Relaxed point defects in BaSrCaMoO6 (F-43m)

Each is one defect in a periodic cell, named by the atoms that it adds and removes. Nearby atoms may have rearranged, and its site needn't be the most stable one. Unless it was free, the lattice is the bulk crystal's, which may come from another functional.

Na in place of one Ca atom (Ba6Ca5Mo6NaO36Sr6, charge +1), loosely relaxed in r2SCAN:
60
Lattice="8.3212 4.1606 -4.1606 4.1606 -8.3212 -4.1606 -4.1606 -4.1606 -8.3212" pbc="T T T"
O 6.064 -8.143 -14.924
O 8.157 -6.312 -14.713
Mo 6.249 -6.299 -14.544
O 6.268 -4.38 -14.28
O 2.414 -10.611 -12.688
O 6.501 -6.676 -12.671
Ba 4.041 -8.269 -12.506
Sr 4.24 -4.178 -12.534
Ba 4.177 -0.025 -12.429
O 10.25 -6.078 -12.267
O 6.012 -1.965 -12.293
O 1.933 -8.1 -10.683
O 3.94 -6.038 -10.72
O 6.151 -4.011 -10.602
Na 2.185 -10.336 -10.398
Mo 2.057 -6.252 -10.423
Ca 6.205 -6.287 -10.427
Ca 2.077 -2.064 -10.362
Mo 6.281 -2.073 -10.407
O 6.409 -0.172 -10.21
O 5.608 -8.625 -10.089
O 8.486 -6.26 -10.134
O 0.153 -6.194 -10.095
O 10.366 -4.368 -10.129
O 1.912 -4.306 -10.126
O 4.381 -1.895 -10.067
O 2.413 -6.519 -8.536
Ba 4.22 -4.241 -8.469
O 6.606 -2.379 -8.524
Sr 4.49 0.236 -8.528
Ba 0.043 -8.347 -8.352
Sr -0.087 -4.294 -8.414
Sr 8.377 -4.231 -8.417
Ba 8.315 -0.04 -8.249
O 5.971 -6.206 -8.147
O 1.581 -2.014 -8.059
O 10.288 -1.812 -8.129
Sr 4.154 -8.227 -7.957
O 3.91 -1.696 -6.709
O -0.148 -6.239 -6.553
O 8.106 -6.03 -6.579
O 2.104 -4.017 -6.505
O 6.203 0.155 -6.506
Mo 2.238 -2.225 -6.335
Ca 6.214 -2.096 -6.26
Ca 2.08 -6.282 -6.239
Mo 6.254 -6.235 -6.204
Mo 6.254 2.046 -6.227
O 4.324 -6.368 -5.988
O 5.979 -4.347 -6.009
O 8.488 -1.974 -5.977
O 0.382 -1.364 -5.837
O 2.434 -2.386 -4.474
O 6.537 1.75 -4.332
Ba 4.192 0.051 -4.082
Sr 4.22 -4.442 -4.029
O 5.988 -1.866 -3.994
O -0.155 -2.047 -2.289
O 2.141 0.147 -2.206
Ca 2.104 -2.133 -2.118

Na in place of one Ca atom (Ba6Ca5Mo6NaO36Sr6, charge -1), relaxed in r2SCAN:
60
Lattice="8.3212 4.1606 -4.1606 4.1606 -8.3212 -4.1606 -4.1606 -4.1606 -8.3212" pbc="T T T"
Mo 6.229 -6.24 -14.558
O 6.508 -8.149 -14.493
O 2.413 -10.437 -12.686
O 6.607 -6.313 -12.655
Sr 4.132 -4.146 -12.553
Ba 8.336 -4.207 -12.507
Ba 0.018 -12.459 -12.442
Ba 4.12 -8.356 -12.437
O 5.884 -2.208 -12.288
O 10.057 -6.393 -12.248
O -0.262 -10.076 -10.776
O 3.951 -5.965 -10.785
Na 2.062 -10.393 -10.41
Mo 2.068 -6.262 -10.394
Ca 6.227 -6.244 -10.403
O 1.864 -4.336 -10.371
O 10.169 -4.326 -10.356
Ca 2.061 -2.078 -10.413
Mo 6.244 -2.063 -10.415
O 6.044 -0.185 -10.364
O 2.314 -8.138 -10.318
O 6.496 -3.988 -10.325
O 0.186 -6.355 -10.073
O 4.353 -2.19 -10.085
O 8.517 -6.343 -10.046
Sr 4.114 -8.331 -8.451
O 2.448 -6.282 -8.5
O 6.604 -2.12 -8.506
Sr 4.191 0.024 -8.474
Sr 8.305 -4.131 -8.42
Ba 4.152 -4.166 -8.327
Sr -0.052 -4.087 -8.342
Ba 8.277 0.021 -8.326
O 5.869 -6.399 -8.12
O 1.744 -2.216 -8.136
O 10.018 -2.201 -8.122
O -0.195 -5.963 -6.63
O 8.105 -5.93 -6.63
O 3.948 -1.738 -6.639
Ca 6.219 -2.072 -6.254
Ca 2.07 -6.233 -6.247
Mo 6.237 -6.244 -6.232
O 5.99 -4.329 -6.213
O 2.385 -3.99 -6.173
Mo 2.074 -2.087 -6.237
O 1.818 -0.181 -6.154
Mo 6.239 2.09 -6.24
O 10.107 -0.176 -6.146
O 6.51 0.176 -6.134
O 0.217 -2.243 -5.969
O 4.344 -6.367 -5.915
O 8.497 -2.237 -5.908
Sr 4.204 -4.182 -4.254
O 2.451 -2.155 -4.341
O 6.626 2.05 -4.337
Ba 4.149 -0.017 -4.144
O 5.876 -2.219 -3.969
O -0.202 -1.767 -2.461
Ca 2.064 -2.081 -2.085
O 2.356 0.169 -1.994

In in place of one Ca atom (Ba6Ca5InMo6O36Sr6, charge +1), loosely relaxed in r2SCAN:
60
Lattice="8.3212 4.1606 -4.1606 4.1606 -8.3212 -4.1606 -4.1606 -4.1606 -8.3212" pbc="T T T"
Mo 6.254 -6.241 -14.557
O 6.544 -8.134 -14.539
O 6.036 -4.347 -14.466
O 6.541 -6.302 -12.657
O 2.326 -10.419 -12.551
Sr 4.159 -4.213 -12.617
Ba 4.147 -8.326 -12.466
Ba 8.32 -4.164 -12.467
O 10.2 -6.211 -12.401
O 1.854 -6.22 -12.298
O 5.885 -2.218 -12.253
O -0.088 -10.122 -10.659
O 3.953 -5.93 -10.698
O 2.308 -8.224 -10.453
In 2.079 -10.386 -10.407
Mo 2.069 -6.22 -10.381
Ca 6.245 -6.244 -10.398
Ca 2.089 -2.074 -10.389
Mo 6.255 -2.094 -10.386
O 8.543 -6.566 -10.319
O 0.195 -6.51 -10.265
O 6.536 -3.964 -10.29
O 6.027 -0.071 -10.344
O 1.779 -4.372 -10.181
O 10.058 -4.377 -10.214
O 4.382 -2.161 -10.048
Sr 4.096 -8.39 -8.474
O 2.395 -6.447 -8.513
O 6.614 -2.103 -8.494
Sr 4.223 0.099 -8.417
Ba -4.147 -4.16 -8.309
Ba 4.151 -4.196 -8.299
Sr 8.328 -4.048 -8.277
Sr -0.029 -3.979 -8.241
O 5.995 -6.335 -8.095
O 1.774 -2.1 -8.127
O 10.187 -2.132 -8.125
O -0.217 -5.896 -6.59
O 3.941 -1.743 -6.572
O 8.121 -5.902 -6.507
O 2.276 -3.961 -6.259
Ca 6.23 -2.058 -6.255
Mo 2.116 -2.049 -6.253
O 6.596 0.187 -6.279
Ca 2.071 -6.249 -6.248
Mo 6.229 -6.242 -6.23
Mo 6.257 2.076 -6.224
O 5.983 -4.331 -6.12
O 1.776 -0.18 -6.104
O 4.359 -6.414 -6.006
O 8.542 -2.272 -6.03
O 0.09 -2.234 -6.045
O 6.534 1.925 -4.351
O 2.353 -2.16 -4.349
Ba 0.041 -4.133 -4.188
Sr 4.243 -4.118 -4.106
Ba 4.14 0.01 -4.116
O -0.208 -1.718 -2.399
Ca 2.072 -2.06 -2.061
O 2.408 0.205 -1.922

One O vacancy (Ba6Ca6Mo6O35Sr6, charge +2), loosely relaxed in r2SCAN:
59
Lattice="8.3212 4.1606 -4.1606 4.1606 -8.3212 -4.1606 -4.1606 -4.1606 -8.3212" pbc="T T T"
O 6.075 -8.108 -14.918
Mo 6.275 -6.262 -14.537
O 6.313 -4.365 -14.244
O 2.445 -10.591 -12.672
O 6.543 -6.676 -12.674
Ba 4.093 -8.221 -12.571
Sr 4.299 -4.114 -12.507
Ba 4.172 0.005 -12.456
O 10.34 -6.089 -12.318
O 6.006 -1.98 -12.277
O 3.948 -6.037 -10.776
O 2.079 -8.14 -10.575
O 6.121 -4.025 -10.567
O -0.085 -10.447 -10.54
Ca 2.157 -10.378 -10.414
Ca 6.201 -6.355 -10.422
Mo 2.087 -6.223 -10.413
Mo 6.277 -2.1 -10.399
Ca 2.085 -2.03 -10.358
O 8.506 -6.215 -10.186
O 1.954 -4.299 -10.232
O 10.391 -4.325 -10.2
O 6.415 -0.158 -10.215
O 0.191 -6.224 -10.084
O 4.382 -1.891 -10.056
O 2.423 -6.405 -8.517
O 6.582 -2.359 -8.505
Sr 4.472 0.169 -8.463
Sr -0.029 -4.286 -8.388
Ba 4.222 -4.193 -8.442
Sr 8.375 -4.215 -8.434
Ba 0.058 -8.345 -8.293
O 5.97 -6.21 -8.159
Ba 8.333 -0.075 -8.215
O 1.577 -1.995 -8.085
Sr 4.126 -8.183 -7.966
O 3.907 -1.779 -6.701
O 8.114 -6.041 -6.601
O -0.163 -6.289 -6.505
O 6.173 0.183 -6.465
O 1.608 -3.843 -6.375
Mo 2.176 -2.064 -6.302
Ca 2.08 -6.153 -6.222
Mo 6.263 -6.22 -6.23
Ca 6.229 -2.078 -6.246
Mo 6.282 2.069 -6.208
O 4.334 -6.281 -6.012
O 6.051 -4.333 -6.033
O 8.527 -1.928 -5.976
O 1.268 -0.505 -5.924
O 2.463 -2.375 -4.447
O 6.549 1.824 -4.343
Ba 4.216 0.054 -4.078
Sr 4.269 -4.265 -4.006
O 5.892 -2.011 -3.983
O 2.047 -5.948 -3.943
O -0.14 -2.046 -2.287
O 2.112 0.173 -2.193
Ca 2.126 -2.109 -2.111

V in place of one Ca atom (Ba6Ca5Mo6O36Sr6V, charge +3), loosely relaxed in r2SCAN:
60
Lattice="8.3212 4.1606 -4.1606 4.1606 -8.3212 -4.1606 -4.1606 -4.1606 -8.3212" pbc="T T T"
Mo 6.129 -6.223 -14.534
O 6.523 -8.08 -14.443
O 6.603 -6.174 -12.721
Ba 4.07 -8.323 -12.486
O 2.273 -10.308 -12.386
Sr 3.909 -3.968 -12.364
O 6.043 -2.316 -12.215
O 3.955 -5.987 -10.776
V 2.124 -10.637 -10.698
O -1.82 -8.565 -10.596
O 0.38 -10.284 -10.467
O 5.821 -8.53 -10.455
Ca 6.22 -6.3 -10.483
O 10.27 -4.367 -10.453
O 2.179 -8.171 -10.37
Mo 2.086 -6.263 -10.434
O 2.01 -4.29 -10.442
Mo 6.303 -2.269 -10.349
Ca 2.041 -2.025 -10.315
O 8.482 -6.355 -10.174
O 4.379 -2.13 -10.235
O 0.203 -6.174 -10.115
O 6.477 -4.025 -9.997
O 6.308 -1.668 -8.564
Sr 4.311 0.11 -8.604
Sr 3.987 -8.514 -8.47
O 2.387 -6.281 -8.523
Ba 0.124 -8.371 -8.416
Sr 8.61 -4.361 -8.434
Sr 0.038 -4.24 -8.365
Ba 4.07 -4.203 -8.359
O 5.85 -6.495 -8.172
O 10.347 -2.275 -8.096
O 1.573 -2.202 -8.066
O 6.066 1.87 -8.13
O 3.921 -1.788 -6.592
O 8.053 -6.026 -6.494
O -2.12 -4.045 -6.482
Mo 6.169 -6.283 -6.417
O -0.211 -6.007 -6.414
Ca 6.207 -2.092 -6.284
Mo 2.169 -2.012 -6.288
Mo 6.229 2.017 -6.274
Ca 2.104 -6.239 -6.239
O 6.062 -4.378 -6.244
O 2.088 -3.906 -6.161
O -0.365 -2.074 -5.977
O 8.511 -2.056 -6.032
O 6.404 0.158 -5.979
O 4.37 -6.274 -5.876
O 2.059 -1.95 -4.403
O 6.341 2.176 -4.269
Ba 0.038 -4.098 -4.209
Ba 8.285 4.078 -4.207
Sr 4.321 -4.366 -4.072
Ba 4.208 -0.015 -4.11
O 5.888 -2.23 -3.994
O -0.182 -1.966 -2.215
Ca 2.099 -2.096 -2.072
O 2.253 0.244 -1.777

V in place of one Ca atom (Ba6Ca5Mo6O36Sr6V, charge +1), loosely relaxed in r2SCAN:
60
Lattice="8.3212 4.1606 -4.1606 4.1606 -8.3212 -4.1606 -4.1606 -4.1606 -8.3212" pbc="T T T"
O 6.494 -8.098 -14.453
Mo 6.171 -6.228 -14.522
O 6.623 -6.177 -12.694
O 2.206 -10.382 -12.561
O 10.231 -6.307 -12.527
Ba 4.037 -8.409 -12.445
Sr 3.992 -4.135 -12.377
Ba 4.173 0.009 -12.448
O 1.716 -6.435 -12.3
O 5.851 -2.281 -12.279
O 3.968 -6.173 -10.761
O 0.223 -10.362 -10.579
O -1.855 -8.542 -10.565
O 5.9 -8.532 -10.493
O 2.134 -4.342 -10.508
O 2.084 -8.266 -10.36
O 8.542 -6.591 -10.413
Mo 2.064 -6.295 -10.391
Ca 6.247 -6.281 -10.434
Mo 6.255 -2.088 -10.377
O 6.154 0.037 -10.392
V 2.052 -10.518 -10.284
O 10.037 -4.343 -10.312
Ca 2.085 -2.05 -10.345
O 6.411 -3.987 -10.237
O 0.207 -6.147 -10.089
O 4.396 -1.994 -10.014
Sr 4.101 -8.443 -8.55
O 2.44 -6.357 -8.519
O 6.661 -2.088 -8.463
Sr 4.249 0.196 -8.484
Ba 0.032 -8.302 -8.334
Ba 4.191 -4.256 -8.34
Sr 8.278 -4.131 -8.321
Sr -0.176 -4 -8.208
O 5.957 -6.463 -8.117
O 1.65 -2.205 -8.109
O 10.246 -2.235 -8.093
O -0.234 -5.93 -6.589
O 3.958 -1.822 -6.598
O 8.125 -6.056 -6.485
O 6.157 -4.337 -6.296
Mo 2.195 -2.037 -6.309
Mo 6.21 -6.277 -6.227
Ca 2.047 -6.244 -6.246
O 2.098 -3.912 -6.181
Ca 6.232 -2.062 -6.243
Mo 6.25 2.084 -6.229
O -0.295 -2.112 -6.143
O 6.578 0.161 -6.115
O 4.325 -6.231 -5.983
O 8.547 -2.07 -5.929
O 2.09 -1.948 -4.426
O 6.451 2.081 -4.336
Ba -0.014 -4.087 -4.209
Ba 4.185 0.011 -4.063
Sr 4.373 -4.407 -4.031
O -0.24 -1.785 -2.458
Ca 2.057 -2.092 -2.07
O 2.268 0.168 -1.887

One O vacancy (Ba6Ca6Mo6O35Sr6, net moment 1.8 μB), relaxed in r2SCAN:
59
Lattice="8.3212 4.1606 -4.1606 4.1606 -8.3212 -4.1606 -16.6425 20.8031 4.1606" pbc="T T T"
O 10.198 -0.169 -6.19
O 6.603 0.157 -6.179
Mo 6.268 2.063 -6.21
O 8.482 -2.259 -6.062
O 5.937 3.954 -6.14
Sr 0.169 8.551 -4.39
O 6.45 2.009 -4.296
O 2.442 6.179 -4.317
Sr 4.209 4.269 -4.195
Sr 4.067 -4.189 -4.132
Ba 4.201 0.072 -4.073
Ba 4.188 8.253 -4.092
Ba -0.009 12.435 -4.13
Ba -4.17 16.611 -4.113
O 5.85 -2.179 -3.975
O 1.802 1.991 -3.991
O 6.037 6.19 -3.991
O 2.039 10.353 -4.021
O -2.384 14.462 -3.954
O -0.155 6.746 -2.586
O -4.383 10.756 -2.456
O 3.938 2.456 -2.435
O -0.17 -1.758 -2.266
Ca 2.081 -2.073 -2.101
Ca -2.08 2.101 -2.088
Mo 2.082 2.093 -2.065
Ca 2.082 6.233 -2.072
Mo -1.832 6.306 -2.146
Ca -2.118 10.292 -2.087
Mo -6.24 10.386 -2.093
Mo -2.053 14.531 -2.063
Mo -6.235 18.706 -2.064
O 2.398 0.179 -2.036
O 1.69 3.975 -1.982
O -1.881 4.374 -2.029
O -5.925 8.501 -2.037
O 0.209 10.059 -2.035
O -6.52 12.313 -1.991
O -1.872 12.618 -2.009
Ca -6.279 14.569 -1.971
O -2.121 16.503 -2.032
O -5.973 16.791 -2.001
O 0.18 1.787 -1.886
O -2.761 7.988 -1.92
O -3.951 14.517 -1.738
O -1.881 6.189 -0.214
O -5.923 10.357 -0.179
O -10.086 14.519 -0.179
Sr -8.356 12.338 -0.12
Ba -4.12 12.394 -0.072
O -5.973 18.644 -0.149
Sr -8.273 20.838 -0.108
Ba -8.352 16.683 -0.04
Sr -4.195 8.441 0.144
O -6.921 14.402 0.333
O -8.491 10.587 1.758
O -12.585 14.8 1.842
Ca -10.411 14.611 2.031
O -12.301 18.528 2.374
